Relaxed crystal structures

Mn2GeO4 (Pbam), relaxed in r2SCAN+U+rVV10:
{"group": "Pbam", "cell": {"a": 5.241, "b": 9.315, "c": 2.935}, "sites": [["Mn", "4g", 0.0611, 0.3236, 0], ["Ge", "2b", 0, 0, 0.5], ["O", "4g", 0.2306, 0.0431, 0], ["O", "4h", 0.13, 0.8134, 0.5]]}

Sr2MnGaO5 (Ima2), relaxed in r2SCAN+U+rVV10:
{"group": "Ima2", "cell": {"a": 16.283, "b": 5.474, "c": 5.336}, "sites": [["Sr", "8c", 0.1119, 0.0127, 0.5], ["Mn", "4a", 0, 0, 0.0026], ["Ga", "4b", 0.25, 0.931, 0.9598], ["O", "8c", 0.9952, 0.2516, 0.2516], ["O", "8c", 0.1453, 0.0414, 0.0194], ["O", "4b", 0.25, 0.8792, 0.6104]]}
